Relaxed crystal structures

Ta2WO8 (Pma2), relaxed in r2SCAN:
{"group": "Pma2", "cell": {"a": 16.691, "b": 8.901, "c": 3.88}, "sites": [["Ta", "2c", 0.25, 0.1831, -0.0303], ["Ta", "2c", 0.25, 0.5509, 0.03], ["Ta", "4d", 0.0589, 0.3142, -0.0216], ["W", "4d", 0.1306, 0.8956, 0.0593], ["O", "4d", 0.1731, 0.3739, -0.0053], ["O", "4d", 0.131, 0.1116, -0.0053], ["O", "2c", 0.25, 0.9547, 0.0038], ["O", "4d", 0.1669, 0.7017, 0.0019], ["O", "2b", 0, 0.5, -0.0049], ["O", "4d", 0.0266, 0.8441, 0.0031], ["O", "2c", 0.25, 0.1902, 0.4907], ["O", "2c", 0.25, 0.5478, 0.5061], ["O", "4d", 0.0569, 0.3055, 0.494], ["O", "4d", 0.1337, 0.9021, 0.5114]]}

Ca2GdTaO6 (P21), relaxed in r2SCAN:
{"group": "P2_1", "cell": {"a": 5.553, "b": 5.847, "c": 8.111, "beta": 90.47}, "sites": [["Gd", "2a", 0.7293, 0.056, 0.0074], ["Ca", "2a", 0.7584, 0.943, 0.4918], ["Ca", "2a", 0.2494, -0.004, 0.7437], ["Ta", "2a", 0.7595, 0.4924, 0.7471], ["O", "2a", 0.8817, 0.4323, 0.9846], ["O", "2a", 0.6359, 0.5597, 0.5268], ["O", "2a", 0.4706, 0.3094, 0.8174], ["O", "2a", 0.0613, 0.6547, 0.7129], ["O", "2a", 0.912, 0.2036, 0.6794], ["O", "2a", 0.5795, 0.7726, 0.8319]]}

GdHfTaO6 (Pna21), relaxed in HSE06:
{"group": "Pna2_1", "cell": {"a": 11.324, "b": 5.32, "c": 7.591}, "sites": [["Gd", "4a", 0.0433, 0.5438, 0.25], ["Ta", "4a", 0.1402, 0.0466, 0.9951], ["Hf", "4a", 0.1442, 0.0425, 0.5071], ["O", "4a", 0.9779, 0.2413, 0.0415], ["O", "4a", 0.9755, 0.2337, 0.4585], ["O", "4a", 0.2027, 0.3726, 0.0704], ["O", "4a", 0.2135, 0.3916, 0.4343], ["O", "4a", 0.1424, 0.9305, 0.2434], ["O", "4a", 0.8847, 0.8234, 0.2564]]}

GdTiTaO6 (P21/c), relaxed in r2SCAN:
{"group": "P2_1/n", "cell": {"a": 5.251, "b": 11.006, "c": 7.424, "beta": 89.96}, "sites": [["Gd", "4e", 0.5439, 0.0442, 0.2529], ["Ta", "4e", 0.0423, 0.1475, 0.9945], ["Ti", "4e", 0.0348, 0.1378, 0.509], ["O", "4e", 0.2366, 0.9741, 0.0407], ["O", "4e", 0.2345, 0.9735, 0.4595], ["O", "4e", 0.3795, 0.212, 0.0631], ["O", "4e", 0.3769, 0.2073, 0.4358], ["O", "4e", 0.9431, 0.1438, 0.2507], ["O", "4e", 0.8311, 0.8813, 0.2517]]}
